Relaxed surfaces of CsS4Nb4Ta26 (I4/mmm)

Miller indices refer to the conventional cell with roughly a = 4.7 Å, c = 61.3 Å. A slab's termination, or an adsorbate's site, needn't be the most stable one. Unless it was free, the lattice is the bulk crystal's, which may come from another functional.

A (001) slab (2 Cs, 8 Nb, 8 S and 52 Ta atoms), relaxed in r2SCAN:
70
Lattice="6.6355 0 0 0 6.6355 0 0 0 46.9881" pbc="T T F"
Cs 0 0 8.367
S 1.655 1.655 10.934
S 4.981 1.655 10.934
S 1.655 4.981 10.934
S 4.981 4.981 10.934
Nb 3.318 3.318 11.933
Nb 0 0 12.023
Nb 3.318 0 11.954
Nb 0 3.318 11.954
Ta 1.663 1.663 13.654
Ta 4.972 1.663 13.654
Ta 1.663 4.972 13.654
Ta 4.972 4.972 13.654
Ta 3.318 3.318 15.249
Ta 0 0 15.261
Ta 3.318 0 15.257
Ta 0 3.318 15.257
Ta 1.658 1.658 16.923
Ta 4.977 1.658 16.923
Ta 1.658 4.977 16.923
Ta 4.977 4.977 16.923
Ta 0 0 18.56
Ta 3.318 0 18.563
Ta 0 3.318 18.563
Ta 3.318 3.318 18.563
Ta 1.659 1.659 20.195
Ta 4.976 1.659 20.195
Ta 1.659 4.976 20.195
Ta 4.976 4.976 20.195
Ta 0 0 21.85
Ta 3.318 0 21.849
Ta 0 3.318 21.849
Ta 3.318 3.318 21.85
Ta 1.659 1.659 23.494
Ta 4.977 1.659 23.494
Ta 1.659 4.977 23.494
Ta 4.977 4.977 23.494
Ta 0 0 25.139
Ta 3.318 0 25.138
Ta 0 3.318 25.139
Ta 3.318 3.318 25.139
Ta 1.659 1.659 26.793
Ta 4.976 1.659 26.793
Ta 1.659 4.977 26.793
Ta 4.976 4.977 26.793
Ta 0 0 28.425
Ta 3.318 0 28.425
Ta 0 3.318 28.428
Ta 3.318 3.318 28.425
Ta 1.658 1.659 30.065
Ta 4.977 1.659 30.065
Ta 1.658 4.976 30.065
Ta 4.977 4.976 30.065
Ta 0 0 31.731
Ta 3.318 0 31.739
Ta 0 3.318 31.727
Ta 3.318 3.318 31.731
Ta 1.663 1.654 33.334
Ta 4.972 1.654 33.334
Ta 1.663 4.981 33.334
Ta 4.972 4.981 33.334
Nb 0 0 35.034
Nb 0 3.318 34.965
Nb 3.318 3.318 35.034
Nb 3.318 0 35.055
S 1.655 1.663 36.054
S 4.981 1.663 36.054
S 1.655 4.973 36.054
S 4.981 4.973 36.054
Cs 0 3.318 38.621

A (101) slab (3 Cs, 12 Nb, 12 S and 78 Ta atoms), relaxed in r2SCAN:
105
Lattice="4.692 0 0 -2.346 30.6979 0 0 0 29.993" pbc="T T F"
S 0 3.4 8.012
Nb 2.346 4.174 8.529
Ta 0 5.851 8.515
Ta 2.346 7.285 8.738
Ta 0 8.932 8.85
Ta 2.346 10.507 8.952
Ta 0 12.109 9.063
Ta 2.346 13.763 9.162
Ta 0 15.376 9.262
Ta 2.346 16.99 9.378
Ta 0 18.645 9.499
Ta 2.346 20.254 9.605
S 0 27.463 9.594
Ta 0 21.831 9.712
Cs 2.346 30.572 9.707
Ta 2.346 23.484 9.823
Ta 0 24.944 9.797
Nb 2.346 26.575 10.028
S 2.346 2.698 10.577
Nb 0 3.76 10.678
Ta 2.346 5.46 10.846
Ta 0 7.075 10.998
Ta 2.346 8.701 11.105
Ta 0 10.337 11.219
Ta 2.346 11.964 11.3
Ta 0 13.595 11.401
Ta 2.346 15.226 11.509
Ta 0 16.859 11.616
Ta 2.346 18.489 11.733
Ta 0 20.113 11.868
Ta 2.346 21.754 11.974
Ta 0 23.38 12.082
Ta 2.346 25.003 12.154
Nb 0 26.741 12.195
S 2.346 27.768 12.26
S 0 2.528 12.94
Nb 2.346 3.509 13.038
Ta 0 5.209 13.148
Ta 2.346 6.82 13.304
Ta 0 8.499 13.4
Ta 2.346 10.159 13.515
Ta 0 11.797 13.62
Ta 2.346 13.442 13.728
Ta 0 15.069 13.839
Ta 2.346 16.696 13.943
Ta 0 18.342 14.054
Ta 2.346 19.983 14.167
Ta 0 21.639 14.274
Ta 2.346 23.321 14.407
Ta 0 24.933 14.47
Nb 2.346 26.592 14.582
S 0 27.611 14.629
Cs 2.346 30.339 14.996
S 2.346 2.369 15.364
Nb 0 3.389 15.411
Ta 2.346 5.048 15.523
Ta 0 6.66 15.586
Ta 2.346 8.342 15.719
Ta 0 9.998 15.826
Ta 2.346 11.639 15.939
Ta 0 13.285 16.05
Ta 2.346 14.911 16.154
Ta 0 16.539 16.265
Ta 2.346 18.183 16.373
Ta 0 19.822 16.478
Ta 2.346 21.481 16.593
Ta 0 23.161 16.689
Ta 2.346 24.772 16.845
Nb 0 26.472 16.955
S 2.346 27.453 17.053
S 0 2.213 17.733
Nb 2.346 3.24 17.798
Ta 0 4.977 17.839
Ta 2.346 6.601 17.911
Ta 0 8.227 18.019
Ta 2.346 9.867 18.125
Ta 0 11.492 18.26
Ta 2.346 13.122 18.377
Ta 0 14.755 18.484
Ta 2.346 16.386 18.592
Ta 0 18.017 18.693
Ta 2.346 19.644 18.774
Ta 0 21.28 18.888
Ta 2.346 22.906 18.995
Ta 0 24.521 19.147
Nb 2.346 26.22 19.315
S 0 27.283 19.416
Nb 0 3.406 19.965
Ta 2.346 5.037 20.196
Ta 0 6.496 20.17
Ta 2.346 8.15 20.281
Cs 2.346 30.106 20.286
S 2.346 2.518 20.399
Ta 0 9.727 20.388
Ta 2.346 11.336 20.494
Ta 0 12.99 20.615
Ta 2.346 14.604 20.731
Ta 0 16.218 20.831
Ta 2.346 17.872 20.93
Ta 0 19.474 21.041
Ta 2.346 21.048 21.143
Ta 0 22.695 21.255
Ta 2.346 24.13 21.478
Nb 0 25.807 21.464
S 2.346 26.58 21.981

A (211) slab (5 Cs, 20 Nb, 20 S and 130 Ta atoms), relaxed in r2SCAN:
175
Lattice="10.4916 0 0 3.1475 30.6261 0 0 0 26.6764" pbc="T T F"
S 5.025 27.146 8.031
Ta 10.65 23.309 8.521
Ta 5.508 24.792 8.474
Nb 10.606 26.12 8.476
Ta 5.414 21.74 8.612
Ta 10.651 16.932 8.743
Ta 5.387 18.55 8.705
Ta 10.627 20.17 8.681
S 5.068 3.44 8.775
Ta 10.651 13.71 8.838
Ta 5.396 15.321 8.778
Ta 5.385 12.089 8.894
Cs 3.588 30.403 8.875
Ta 10.642 7.297 9.015
Ta 5.408 8.886 8.998
Ta 10.626 10.462 8.969
Nb 10.622 4.478 9.149
Ta 5.502 5.822 9.057
S 8.464 27.404 9.143
Ta 8.386 24.805 9.349
Ta 8.439 21.751 9.411
Ta 3.219 23.43 9.368
Nb 3.081 26.428 9.388
Ta 3.252 16.954 9.542
Ta 8.493 18.554 9.506
Ta 3.247 20.215 9.471
Ta 3.253 13.734 9.635
Ta 8.497 15.343 9.579
Ta 8.496 12.132 9.695
Ta 8.447 8.926 9.799
Ta 3.248 10.472 9.759
S 8.479 3.216 9.883
Ta 8.402 5.847 9.935
Ta 3.226 7.241 9.858
Nb 3.11 4.201 10.081
Cs 6.098 0.146 10.307
Nb 6.31 26.737 10.261
S 11.567 27.707 10.259
Ta 11.526 24.972 10.541
Ta 11.561 18.611 10.614
Ta 6.309 20.196 10.599
Ta 11.549 21.843 10.567
Ta 6.315 23.407 10.564
Ta 6.308 13.766 10.745
Ta 11.562 15.377 10.7
Ta 6.307 16.986 10.654
Ta 11.562 12.142 10.8
Ta 1.062 8.904 10.947
Ta 6.311 10.555 10.876
S 1.091 3.025 11.042
Nb 6.34 4.02 10.971
Ta 6.324 7.343 11.044
Ta 1.051 5.769 11.12
S 4.196 27.838 11.325
Ta 4.201 25.112 11.445
Nb 9.456 26.838 11.433
Ta 4.187 21.857 11.537
Ta 9.421 23.495 11.54
Ta 9.456 17.012 11.642
Ta 4.202 18.621 11.604
Ta 9.439 20.232 11.575
Ta 9.458 13.801 11.734
Ta 4.212 15.406 11.687
Ta 4.205 12.193 11.789
Ta 4.192 8.953 11.915
Ta 9.443 10.581 11.856
Ta 4.208 5.694 12.038
Ta 9.43 7.318 12.024
S 4.207 2.97 12.107
Nb 9.464 3.943 12.133
S 7.343 27.912 12.378
Ta 7.344 25.181 12.492
Nb 12.569 26.92 12.485
Ta 7.359 21.895 12.64
Ta 12.599 23.547 12.6
Ta 7.363 18.64 12.728
Ta 2.117 20.269 12.682
Ta 7.364 15.439 12.82
Ta 2.124 17.038 12.769
Ta 7.364 12.241 12.911
Ta 2.125 13.844 12.861
Ta 7.364 8.987 13.018
Ta 2.119 10.612 12.963
Ta 7.349 5.697 13.085
Ta 2.112 7.333 13.085
S 7.354 2.977 13.165
Nb 2.092 3.999 13.204
Cs 2.098 0.144 13.338
Nb 5.252 26.914 13.472
S 10.481 27.936 13.511
Ta 5.232 23.581 13.592
Ta 10.486 25.217 13.591
Ta 5.225 20.302 13.713
Ta 10.472 21.927 13.658
Ta 5.219 17.069 13.815
Ta 10.471 18.673 13.766
Ta 10.473 12.273 13.948
Ta 5.22 13.876 13.907
Ta 10.471 15.474 13.857
Ta 10.476 9.018 14.036
Ta 5.227 10.644 13.994
Ta 5.236 7.367 14.076
Nb 5.267 3.994 14.191
Ta 10.492 5.732 14.185
S 10.492 3.002 14.298
Nb 8.371 26.971 14.543
Ta 3.136 25.219 14.638
S 3.137 27.943 14.57
Ta 8.406 23.595 14.652
Ta 8.393 20.332 14.82
Ta 3.153 21.96 14.761
Ta 8.378 17.112 14.942
Ta 3.139 18.721 14.887
Ta 8.379 13.901 15.034
Ta 3.132 15.508 14.989
Ta 8.415 7.419 15.136
Ta 3.157 9.056 15.139
Ta 8.396 10.681 15.101
Ta 3.142 12.293 15.072
Nb 8.379 4.076 15.244
Ta 3.143 5.801 15.231
S 3.148 3.076 15.351
Ta 11.511 23.571 15.632
Ta 6.294 25.145 15.556
S 6.253 27.889 15.635
Ta 6.283 22.009 15.73
Nb 11.496 26.894 15.705
Ta 11.525 20.359 15.8
Ta 11.528 17.147 15.931
Ta 6.274 18.772 15.876
Ta 11.528 13.928 16.022
Ta 6.274 15.536 15.977
Ta 6.31 5.942 16.135
Ta 1.029 7.507 16.112
Ta 6.286 9.071 16.109
Ta 11.527 10.718 16.077
Ta 6.275 12.303 16.062
Cs 8.59 0.142 16.37
S 6.269 3.206 16.418
Nb 1.035 4.176 16.415
Nb 4.234 26.713 16.595
Ta 9.433 25.067 16.742
Ta 4.118 23.673 16.818
S 9.357 27.698 16.793
Ta 4.096 20.442 16.918
Ta 9.389 21.987 16.877
Ta 4.091 17.18 17.041
Ta 9.339 18.781 16.981
Ta 4.092 13.96 17.135
Ta 9.338 15.57 17.097
Ta 4.097 10.698 17.205
Ta 9.342 12.359 17.17
Nb 4.263 4.485 17.289
Ta 9.449 6.109 17.328
Ta 4.125 7.484 17.309
Ta 9.397 9.163 17.265
S 9.372 3.51 17.534
Nb 7.214 26.435 17.527
Ta 12.333 25.091 17.619
Ta 7.209 20.452 17.707
Ta 12.428 22.028 17.678
Ta 7.194 23.616 17.661
Cs 3.756 0.511 17.801
Ta 7.184 17.204 17.839
Ta 1.959 18.825 17.783
Ta 7.185 13.981 17.933
Ta 1.948 15.593 17.898
S 12.768 27.474 17.902
Ta 7.208 10.744 17.996
Ta 1.957 12.364 17.971
Ta 1.93 9.173 18.065
Nb 7.229 4.793 18.201
Ta 1.836 6.121 18.202
Ta 7.186 7.605 18.156
S 2.319 3.768 18.645

A (100) slab (5 Cs, 20 Nb, 20 S and 130 Ta atoms), relaxed in r2SCAN:
175
Lattice="4.692 0 0 0 61.2162 0 0 0 25.764" pbc="T T F"
S 2.346 3.134 7.86
S 2.346 27.257 7.884
S 2.346 33.96 7.884
S 2.346 58.082 7.86
Cs 0 0 7.994
Ta 2.346 5.642 8.21
Ta 2.346 24.775 8.214
Ta 2.346 36.441 8.214
Ta 2.346 55.574 8.21
Nb 0 4.006 8.331
Ta 0 7.096 8.323
Ta 2.346 8.763 8.31
Ta 0 10.325 8.309
Ta 2.346 11.94 8.312
Ta 0 13.602 8.297
Ta 2.346 15.222 8.284
Ta 0 16.837 8.299
Ta 2.346 18.5 8.316
Ta 0 20.112 8.312
Ta 2.346 21.67 8.313
Ta 0 23.333 8.327
Nb 0 26.44 8.337
Nb 0 34.776 8.337
Ta 0 37.884 8.327
Ta 2.346 39.546 8.313
Ta 0 41.104 8.312
Ta 2.346 42.717 8.316
Ta 0 44.379 8.299
Ta 2.346 45.995 8.284
Ta 0 47.614 8.297
Ta 2.346 49.277 8.312
Ta 0 50.891 8.309
Ta 2.346 52.453 8.31
Ta 0 54.12 8.323
Nb 0 57.21 8.331
Cs 2.346 30.608 9.438
S 0 2.681 10.493
Nb 2.346 3.699 10.489
Ta 0 11.959 10.546
Ta 2.346 13.591 10.537
Ta 0 15.219 10.541
Ta 2.346 16.847 10.539
Ta 0 18.479 10.549
Nb 2.346 26.723 10.523
S 0 27.775 10.485
S 0 33.441 10.485
Nb 2.346 34.493 10.523
Ta 0 42.738 10.549
Ta 2.346 44.369 10.539
Ta 0 45.997 10.541
Ta 2.346 47.626 10.537
Ta 0 49.257 10.546
Nb 2.346 57.517 10.489
S 0 58.536 10.493
Ta 0 5.436 10.554
Ta 2.346 7.059 10.583
Ta 0 8.689 10.574
Ta 2.346 10.34 10.58
Ta 2.346 20.101 10.585
Ta 0 21.751 10.579
Ta 2.346 23.385 10.594
Ta 0 25.011 10.56
Ta 0 36.205 10.56
Ta 2.346 37.831 10.594
Ta 0 39.466 10.579
Ta 2.346 41.115 10.585
Ta 2.346 50.876 10.58
Ta 0 52.527 10.574
Ta 2.346 54.157 10.583
Ta 0 55.78 10.554
Cs 0 0 12.882
S 2.346 2.691 12.882
Nb 0 3.702 12.882
Ta 2.346 5.364 12.882
Ta 0 6.979 12.882
Ta 2.346 8.655 12.882
Ta 0 10.319 12.882
Ta 2.346 11.975 12.882
Ta 0 13.615 12.882
Ta 2.346 15.216 12.882
Ta 0 16.82 12.882
Ta 2.346 18.464 12.882
Ta 0 20.121 12.882
Ta 2.346 21.793 12.882
Ta 0 23.468 12.882
Ta 2.346 25.097 12.882
Nb 0 26.814 12.882
S 2.346 27.784 12.882
S 2.346 33.432 12.882
Nb 0 34.402 12.882
Ta 2.346 36.119 12.882
Ta 0 37.749 12.882
Ta 2.346 39.423 12.882
Ta 0 41.095 12.882
Ta 2.346 42.752 12.882
Ta 0 44.396 12.882
Ta 2.346 46 12.882
Ta 0 47.601 12.882
Ta 2.346 49.242 12.882
Ta 0 50.898 12.882
Ta 2.346 52.561 12.882
Ta 0 54.237 12.882
Ta 2.346 55.852 12.882
Nb 0 57.514 12.882
S 2.346 58.525 12.882
Ta 0 5.436 15.21
Ta 2.346 7.059 15.181
Ta 0 8.689 15.19
Ta 2.346 10.34 15.184
Ta 0 11.959 15.218
Ta 2.346 13.591 15.227
Ta 0 15.219 15.223
Ta 2.346 16.847 15.225
Ta 0 18.479 15.215
Ta 2.346 20.101 15.179
Ta 0 21.751 15.185
Ta 2.346 23.385 15.17
Ta 0 25.011 15.204
Nb 2.346 26.723 15.241
Nb 2.346 34.493 15.241
Ta 0 36.205 15.204
Ta 2.346 37.831 15.17
Ta 0 39.466 15.185
Ta 2.346 41.115 15.179
Ta 0 42.738 15.215
Ta 2.346 44.369 15.225
Ta 0 45.997 15.223
Ta 2.346 47.626 15.227
Ta 0 49.257 15.218
Ta 2.346 50.876 15.184
Ta 0 52.527 15.19
Ta 2.346 54.157 15.181
Ta 0 55.78 15.21
S 0 2.681 15.271
Nb 2.346 3.699 15.275
S 0 27.775 15.279
S 0 33.441 15.279
Nb 2.346 57.517 15.275
S 0 58.536 15.271
Cs 2.346 30.608 16.326
Nb 0 4.006 17.433
Ta 0 7.096 17.441
Ta 2.346 18.5 17.448
Ta 0 23.333 17.437
Nb 0 26.44 17.427
Nb 0 34.776 17.427
Ta 0 37.884 17.437
Ta 2.346 42.717 17.448
Ta 0 54.12 17.441
Nb 0 57.21 17.433
Ta 2.346 8.763 17.454
Ta 0 10.325 17.455
Ta 2.346 11.94 17.452
Ta 0 13.602 17.467
Ta 2.346 15.222 17.48
Ta 0 16.837 17.465
Ta 0 20.112 17.452
Ta 2.346 21.67 17.451
Ta 2.346 39.546 17.451
Ta 0 41.104 17.452
Ta 0 44.379 17.465
Ta 2.346 45.995 17.48
Ta 0 47.614 17.467
Ta 2.346 49.277 17.452
Ta 0 50.891 17.455
Ta 2.346 52.453 17.454
Ta 2.346 5.642 17.554
Ta 2.346 24.775 17.55
Ta 2.346 36.441 17.55
Ta 2.346 55.574 17.554
Cs 0 0 17.77
S 2.346 3.134 17.904
S 2.346 27.257 17.88
S 2.346 33.96 17.88
S 2.346 58.082 17.904

A (102) slab (5 Cs, 20 Nb, 20 S and 130 Ta atoms), relaxed in r2SCAN with the first 102 atoms held:
175
Lattice="4.692 0 0 0 61.9313 0 0 0 31.776" pbc="T T F"
Ta 0 16.751 12.659
Ta 0 47.716 12.658
S 0 2.373 12.828
S 0 33.338 12.828
Ta 2.346 18.382 12.908
Ta 2.346 49.347 12.908
Nb 2.346 3.388 12.983
Nb 2.346 34.386 12.988
Ta 0 5.066 13.241
Ta 0 19.992 13.155
Ta 0 36.031 13.241
Ta 0 50.96 13.156
Ta 2.346 21.605 13.403
Ta 2.346 52.57 13.403
Ta 2.346 6.651 13.484
Ta 2.346 37.614 13.483
Ta 0 8.294 13.736
Ta 0 23.248 13.654
Ta 0 39.26 13.736
Ta 0 54.216 13.655
Ta 2.346 24.833 13.897
Ta 2.346 55.799 13.897
Ta 2.346 9.907 13.983
Ta 2.346 40.87 13.982
Nb 0 57.444 14.15
Ta 0 11.518 14.23
Nb 0 26.511 14.155
Ta 0 42.483 14.23
S 2.346 27.527 14.31
S 2.346 58.492 14.31
Ta 2.346 13.148 14.48
Ta 2.346 44.114 14.48
Ta 0 14.772 14.729
Ta 0 45.738 14.729
Cs 0 61.22 14.729
Ta 2.346 16.395 14.977
Ta 2.346 47.361 14.977
S 2.346 2.017 15.147
S 2.346 32.983 15.147
Ta 0 18.026 15.227
Ta 0 48.992 15.227
Nb 0 3.065 15.307
Nb 0 33.998 15.302
Ta 2.346 19.639 15.475
Ta 2.346 50.602 15.474
Ta 2.346 4.71 15.56
Ta 2.346 35.676 15.56
Ta 0 21.249 15.721
Ta 0 52.215 15.721
Ta 0 6.293 15.802
Ta 0 37.262 15.803
Ta 2.346 22.895 15.974
Ta 2.346 53.858 15.973
Ta 2.346 7.939 16.055
Ta 2.346 38.905 16.055
Ta 0 24.478 16.216
Ta 0 55.444 16.216
Ta 0 9.549 16.301
Ta 0 40.517 16.302
Ta 2.346 11.162 16.549
Nb 2.346 26.123 16.469
Ta 2.346 42.128 16.549
Nb 2.346 57.121 16.474
S 0 27.171 16.629
S 0 58.137 16.629
Ta 0 12.793 16.799
Ta 0 43.758 16.799
Ta 2.346 14.416 17.047
Cs 2.346 29.899 17.047
Ta 2.346 45.382 17.047
Ta 0 16.04 17.296
Ta 0 47.005 17.296
S 0 1.662 17.466
Ta 2.346 17.671 17.546
S 0 32.627 17.466
Ta 2.346 48.636 17.546
Nb 2.346 2.677 17.621
Nb 2.346 33.675 17.626
Ta 0 19.281 17.793
Ta 0 50.249 17.794
Ta 0 4.355 17.878
Ta 0 35.321 17.878
Ta 2.346 20.894 18.04
Ta 2.346 51.859 18.04
Ta 2.346 5.94 18.122
Ta 2.346 36.903 18.121
Ta 0 22.537 18.292
Ta 0 53.505 18.293
Ta 0 7.584 18.373
Ta 0 38.549 18.373
Ta 2.346 24.122 18.535
Ta 2.346 55.088 18.535
Ta 2.346 9.196 18.621
Ta 2.346 40.16 18.62
Nb 0 25.8 18.793
Nb 0 56.733 18.788
Ta 0 10.807 18.868
S 2.346 26.816 18.948
Ta 0 41.772 18.868
S 2.346 57.781 18.948
Ta 2.346 12.437 19.117
Ta 2.346 43.403 19.118
S 0 3.694 7.966
Nb 2.346 4.432 8.534
Ta 0 6.1 8.642
Ta 2.346 7.5 8.972
Cs 0 0.554 9.079
Ta 0 9.128 9.216
Ta 2.346 10.678 9.455
Ta 0 12.26 9.711
Ta 2.346 13.892 9.958
Ta 0 15.478 10.192
S 2.346 34.163 10.303
Ta 2.346 17.078 10.449
S 2.346 2.767 10.452
Nb 0 3.852 10.671
Ta 0 18.717 10.697
Nb 0 34.902 10.844
Ta 2.346 5.507 10.944
Ta 2.346 20.32 10.93
Ta 2.346 36.591 10.925
Ta 0 7.089 11.22
Ta 0 21.903 11.172
Ta 0 38.001 11.273
Ta 2.346 23.544 11.433
Ta 2.346 8.694 11.453
Ta 0 25.01 11.535
Ta 2.346 39.643 11.515
S 0 27.531 11.622
Ta 0 10.304 11.707
Ta 0 41.237 11.759
Ta 2.346 11.908 11.934
Nb 2.346 26.613 11.949
Cs 2.346 30.582 11.875
Ta 2.346 42.826 12.014
Ta 0 13.52 12.18
Ta 0 44.467 12.274
Ta 2.346 15.135 12.43
Ta 2.346 46.086 12.514
Ta 0 14.053 19.346
Ta 0 45.035 19.262
Ta 2.346 46.654 19.501
Ta 2.346 15.665 19.596
Nb 0 2.575 19.827
Ta 0 17.278 19.84
Ta 0 48.294 19.762
Cs 0 60.535 19.92
Ta 2.346 49.884 20.017
Ta 2.346 18.884 20.066
S 2.346 1.659 20.153
Ta 2.346 4.18 20.242
Ta 0 5.645 20.343
Ta 0 20.488 20.322
Ta 0 51.477 20.262
Ta 2.346 22.099 20.547
Ta 2.346 53.118 20.504
Ta 2.346 7.285 20.606
Ta 0 8.866 20.844
Ta 0 23.691 20.847
Ta 0 54.53 20.85
Nb 2.346 56.218 20.932
Ta 2.346 10.471 21.077
Nb 2.346 25.392 21.125
Ta 0 12.113 21.329
S 0 26.344 21.296
S 0 56.957 21.474
Ta 2.346 13.707 21.586
Ta 0 15.295 21.817
Ta 2.346 16.93 22.063
Ta 0 18.508 22.314
Ta 2.346 20.068 22.548
Ta 0 21.694 22.799
Ta 2.346 23.101 23.122
Nb 0 24.804 23.261
S 2.346 25.451 23.859

A (103) slab (3 Cs, 12 Nb, 12 S and 78 Ta atoms), relaxed in r2SCAN with the first 68 atoms held:
105
Lattice="4.692 0 0 -2.346 31.4068 0 0 0 33.4337" pbc="T T F"
Ta 2.346 11.706 12.55
Ta 0 21.827 12.47
S 0 2.164 12.763
Ta 2.346 23.45 12.843
Ta 0 13.315 12.919
Nb 2.346 3.165 12.993
Ta 0 25.01 13.201
Ta 2.346 14.915 13.287
Ta 0 4.819 13.373
Nb 2.346 26.632 13.574
Ta 2.346 6.383 13.733
Ta 0 16.516 13.655
S 0 27.666 13.812
Ta 2.346 18.123 14.025
Ta 0 8.003 14.105
Ta 0 19.711 14.39
Cs 2.346 30.355 14.431
Ta 2.346 9.593 14.471
Ta 0 11.181 14.836
Ta 2.346 21.301 14.756
S 2.346 1.638 15.049
Ta 0 22.921 15.128
Ta 2.346 12.788 15.206
Nb 0 2.671 15.287
Ta 2.346 24.485 15.488
Ta 0 14.389 15.574
Ta 2.346 4.294 15.66
Ta 2.346 15.989 15.942
Nb 0 26.139 15.868
Ta 0 5.854 16.018
S 2.346 27.14 16.098
Ta 0 17.598 16.311
Ta 2.346 7.477 16.392
Ta 2.346 19.188 16.677
Ta 0 9.065 16.757
Ta 0 20.776 17.042
Ta 2.346 10.655 17.122
S 0 1.113 17.335
Ta 2.346 22.398 17.415
Ta 0 12.263 17.492
Nb 2.346 2.114 17.566
Ta 0 23.959 17.774
Ta 0 3.768 17.946
Ta 2.346 13.863 17.86
Nb 2.346 25.581 18.147
Ta 0 15.464 18.228
Ta 2.346 5.331 18.305
S 0 26.614 18.385
Ta 2.346 17.072 18.598
Ta 0 6.951 18.678
Ta 2.346 8.541 19.043
Ta 0 18.66 18.963
Cs 2.346 29.304 19.003
Ta 2.346 20.25 19.329
Ta 0 10.129 19.409
S 2.346 0.587 19.622
Ta 0 21.87 19.701
Ta 2.346 11.737 19.778
Nb 0 1.62 19.859
Ta 0 13.338 20.146
Ta 2.346 23.433 20.06
Ta 2.346 3.242 20.232
Nb 0 25.087 20.441
Ta 2.346 14.938 20.514
Ta 0 4.803 20.591
S 2.346 26.089 20.671
Ta 0 16.546 20.884
Ta 2.346 6.426 20.964
S 0 3.821 8.013
Nb 2.346 4.518 8.633
Cs 0 0.607 8.923
Ta 0 6.173 8.86
Ta 2.346 7.547 9.289
Ta 0 9.15 9.647
Ta 2.346 10.671 9.991
S 2.346 2.722 10.426
Ta 0 12.239 10.371
Nb 0 3.79 10.721
Ta 2.346 13.85 10.744
Ta 2.346 5.422 11.115
Ta 0 15.421 11.099
Ta 0 6.978 11.506
Ta 2.346 17.015 11.472
Ta 0 18.623 11.844
Ta 2.346 8.56 11.852
Ta 0 10.145 12.22
Ta 2.346 20.237 12.191
Ta 0 8.014 21.24
Ta 2.346 18.109 21.211
Ta 2.346 9.629 21.588
Ta 0 19.686 21.579
Ta 2.346 21.275 21.919
Ta 0 11.24 21.962
Ta 2.346 12.831 22.334
Ta 0 22.839 22.335
Ta 0 14.403 22.688
Nb 2.346 24.514 22.735
S 0 25.455 22.976
Ta 2.346 16.017 23.061
Ta 0 17.583 23.437
Ta 2.346 19.111 23.776
Ta 0 20.71 24.142
Ta 2.346 22.09 24.563
Nb 0 23.777 24.825
S 2.346 24.381 25.466
